Relaxed structures from a DFT study of one Re atom on free-standing graphene with a single C vacancy whose 3 rim atoms are replaced by N

They can include metastable forms and reference structures, such as a clean host or a free molecule. Learned potentials proposed many of the starting structures, and made any amorphous part.

A slab (C68N3Re, net moment 3 μB), relaxed in r2SCAN+rVV10:
72
Lattice="14.7285 0 0 -7.3642 12.7552 0 0 0 14" pbc="T T F"
C -1.231 6.38 6.133
C 1.229 6.38 6.135
C -1.229 7.794 6.104
C 1.227 7.794 6.103
C -2.455 8.501 6.141
C -0.001 8.504 6.093
C 2.453 8.5 6.135
C -0.001 9.921 6.104
C -1.226 10.63 6.141
C 1.223 10.631 6.133
C 7.362 0.003 6.165
C 9.81 0.002 6.239
C 7.363 1.419 6.197
C 6.13 2.127 6.227
C 8.595 2.127 6.219
C 6.135 3.543 6.228
C 8.591 3.543 6.222
C 4.906 4.247 6.229
C 9.819 4.248 6.22
C 2.459 4.257 6.248
C 7.362 4.252 6.218
C 12.267 4.258 6.241
C -2.458 5.671 6.164
C -0.001 5.675 6.169
C 2.455 5.671 6.17
C 4.91 5.668 6.203
C 7.363 5.67 6.227
C 9.817 5.669 6.198
C 3.683 6.376 6.17
C 6.138 6.382 6.228
C 8.587 6.382 6.226
C 11.042 6.377 6.166
C -3.683 7.793 6.173
C 3.68 7.792 6.168
C 4.906 8.496 6.246
C -2.449 9.917 6.181
C 2.448 9.918 6.168
C -1.226 12.047 6.172
C 1.223 12.047 6.163
C 4.916 0.001 6.255
C 4.9 1.417 6.282
C 9.826 1.417 6.267
C 11.065 2.115 6.348
C 3.676 3.536 6.279
C 11.05 3.537 6.268
C -1.232 3.566 6.346
C 1.229 3.566 6.346
C -0.001 4.272 6.293
C 6.139 7.803 6.277
C 8.587 7.803 6.28
C 9.82 8.497 6.254
C 4.89 9.906 6.344
C -3.666 10.62 6.311
C 3.664 10.62 6.292
C 3.659 12.039 6.344
C 3.661 2.115 6.363
C 7.362 8.527 6.36
C -4.891 9.907 6.362
C -3.661 12.037 6.363
C 2.427 1.403 6.545
C 12.299 1.403 6.533
C 7.362 9.951 6.541
C -1.221 2.181 6.579
C 1.218 2.178 6.577
C -6.087 10.61 6.592
C 6.086 10.61 6.573
C -4.869 12.721 6.593
C 4.865 12.722 6.576
N -0.001 1.602 6.89
N -5.978 11.954 6.909
N 5.976 11.954 6.886
Re 14.721 0.002 7.907

A slab (C68N3Re, net moment 4 μB), relaxed in r2SCAN+rVV10:
72
Lattice="14.7285 0 0 -7.3642 12.7552 0 0 0 14" pbc="T T F"
C 7.363 0.002 6.124
C 7.363 1.418 6.146
C 2.456 4.255 6.15
C -2.458 5.67 6.116
C -0.001 5.677 6.107
C 2.455 5.67 6.116
C 4.909 5.668 6.148
C 9.817 5.668 6.148
C -1.23 6.38 6.095
C 1.228 6.38 6.096
C 3.682 6.377 6.125
C 11.043 6.377 6.124
C -3.683 7.793 6.119
C -1.229 7.795 6.081
C 1.226 7.795 6.083
C 3.681 7.793 6.123
C -2.455 8.501 6.098
C -0.001 8.503 6.077
C 2.452 8.501 6.102
C -2.449 9.917 6.11
C -0.001 9.921 6.084
C 2.447 9.917 6.116
C -1.226 10.63 6.098
C 1.223 10.63 6.101
C -1.227 12.047 6.117
C 1.224 12.047 6.121
C 4.913 0.001 6.151
C 9.813 0.001 6.158
C 4.899 1.416 6.174
C 9.827 1.416 6.18
C 3.657 2.112 6.209
C 6.13 2.126 6.159
C 8.595 2.126 6.162
C 11.069 2.112 6.216
C 3.675 3.535 6.173
C 6.135 3.543 6.165
C 8.591 3.543 6.167
C 11.051 3.535 6.177
C -1.228 3.559 6.184
C 1.226 3.559 6.183
C 4.906 4.247 6.159
C 9.82 4.247 6.162
C -0.001 4.266 6.155
C 7.363 4.252 6.166
C 12.269 4.255 6.152
C 7.363 5.67 6.17
C 6.138 6.382 6.166
C 8.587 6.382 6.165
C 6.14 7.804 6.185
C 8.586 7.804 6.183
C 4.907 8.499 6.162
C 7.363 8.532 6.222
C 9.819 8.499 6.157
C -4.896 9.913 6.189
C 4.894 9.913 6.197
C -3.671 10.622 6.159
C 3.668 10.622 6.168
C -3.669 12.038 6.185
C 3.667 12.038 6.194
C 2.42 1.398 6.278
C 12.306 1.398 6.285
C -1.198 2.152 6.285
C 1.195 2.152 6.282
C 7.363 9.96 6.289
C -6.1 10.644 6.289
C 6.097 10.644 6.295
C -4.904 12.715 6.283
C 4.901 12.716 6.292
N -0.001 1.515 6.401
N -6.054 11.998 6.4
N 6.051 11.998 6.409
Re -0.002 0.007 7.923

A slab (C68N3Re), relaxed in r2SCAN+rVV10:
72
Lattice="14.7285 0 0 -7.3642 12.7552 0 0 0 14" pbc="T T F"
N -6.557 12.299 5.523
Re -6.748 12.402 7.17
C 2.477 0.108 7.86
C 8.51 10.556 7.851
C -3.722 10.653 7.943
N 6.093 11.92 7.948
C 12.362 1.366 8.035
N 0.088 1.519 7.957
C -1.141 2.122 8.046
C -4.961 9.921 7.952
C -3.708 12.092 7.958
C 4.956 12.683 8.04
C 4.901 0.018 8.132
C 2.49 1.484 8.123
C 11.112 2.088 8.125
C 1.253 2.212 8.144
C -2.476 8.517 8.139
C 9.8 8.502 8.123
C -2.494 9.943 8.071
C 7.324 9.857 8.109
C -1.25 10.641 8.141
C 6.075 10.563 8.13
C 7.37 0 8.214
C 9.863 1.401 8.175
C 8.627 2.113 8.242
C -1.196 3.542 8.174
C 11.082 3.513 8.175
C -2.433 4.239 8.191
C 9.848 4.227 8.24
C -2.448 5.663 8.218
C -3.679 6.373 8.21
C -3.695 7.795 8.157
C -1.246 7.809 8.221
C 8.586 7.775 8.238
C -0.022 9.93 8.22
C 1.213 10.629 8.248
C 1.235 12.044 8.217
C 3.699 12.02 8.168
C -1.234 12.057 8.163
C 2.476 12.743 8.188
C 4.924 1.432 8.25
C 7.389 1.414 8.256
C 6.16 2.126 8.309
C 3.71 2.163 8.293
C 8.619 3.527 8.281
C 1.247 3.592 8.307
C 0.01 4.278 8.27
C 9.834 5.649 8.251
C -0.003 5.688 8.312
C -1.234 6.39 8.251
C 8.603 6.357 8.301
C -0.016 8.513 8.263
C 7.345 8.461 8.279
C 2.437 9.914 8.306
C 4.877 9.879 8.293
C 3.664 10.607 8.26
C 6.16 3.539 8.387
C 3.705 3.567 8.411
C 7.389 4.237 8.363
C 2.477 4.279 8.413
C 4.932 4.255 8.447
C 2.458 5.683 8.445
C 7.38 5.652 8.382
C 1.224 6.39 8.382
C 6.145 6.357 8.44
C 1.214 7.803 8.353
C 3.672 7.785 8.438
C 6.127 7.763 8.399
C 2.443 8.5 8.378
C 4.897 8.471 8.401
C 4.918 5.664 8.477
C 3.686 6.376 8.475

A slab (C68N3Re), relaxed in r2SCAN+rVV10:
72
Lattice="14.7285 0 0 -7.3642 12.7552 0 0 0 14" pbc="T T F"
C 7.362 0.006 5.506
C 7.362 1.428 5.506
C 6.148 2.146 5.548
C 8.577 2.146 5.542
C -1.216 12.044 5.545
C 1.212 12.043 5.541
C 4.941 0.008 5.587
C 9.784 0.008 5.578
C 4.939 1.426 5.591
C 9.786 1.426 5.581
C 6.142 3.567 5.615
C 8.583 3.567 5.61
C 7.362 4.283 5.638
C -0.002 9.907 5.643
C -1.221 10.622 5.613
C 1.217 10.622 5.61
C 3.726 2.133 5.723
C 10.999 2.133 5.712
C 4.919 4.274 5.705
C 9.805 4.274 5.698
C 7.362 5.702 5.73
C -0.002 8.487 5.745
C -2.442 9.91 5.694
C 2.438 9.91 5.691
C -3.656 10.627 5.742
C 3.653 10.627 5.736
C -3.633 12.041 5.703
C 3.629 12.041 5.695
C 3.7 3.55 5.77
C 11.025 3.55 5.76
C 4.918 5.693 5.764
C 9.807 5.693 5.758
C -3.687 6.384 5.804
C 3.683 6.384 5.809
C 6.141 6.417 5.776
C 8.583 6.417 5.773
C -3.685 7.805 5.798
C -1.226 7.773 5.792
C 1.222 7.773 5.793
C 3.682 7.805 5.8
C 6.143 7.842 5.845
C 8.581 7.842 5.844
C -4.911 8.53 5.828
C -2.45 8.493 5.761
C 2.446 8.493 5.761
C 4.908 8.53 5.828
C -4.897 9.95 5.844
C 4.893 9.95 5.841
C 2.528 1.416 5.899
C 12.197 1.416 5.889
C 2.464 4.238 5.894
C 12.261 4.238 5.887
C -2.462 5.66 5.857
C 2.459 5.66 5.863
C -1.228 6.354 5.879
C 1.224 6.354 5.882
C 7.362 8.581 5.895
C -4.823 12.736 5.875
C 4.82 12.736 5.866
C -0.002 5.626 5.951
C 7.362 10.024 5.984
C -6.099 10.708 5.975
C 6.095 10.708 5.973
C -1.256 3.5 6.063
C 1.252 3.5 6.067
C -0.002 4.208 6.079
N -6.006 12.073 6.064
N 6.003 12.074 6.06
C 1.33 2.093 6.165
C 13.394 2.093 6.161
Re -0.003 0.71 6.847
N -0.004 0.922 8.494
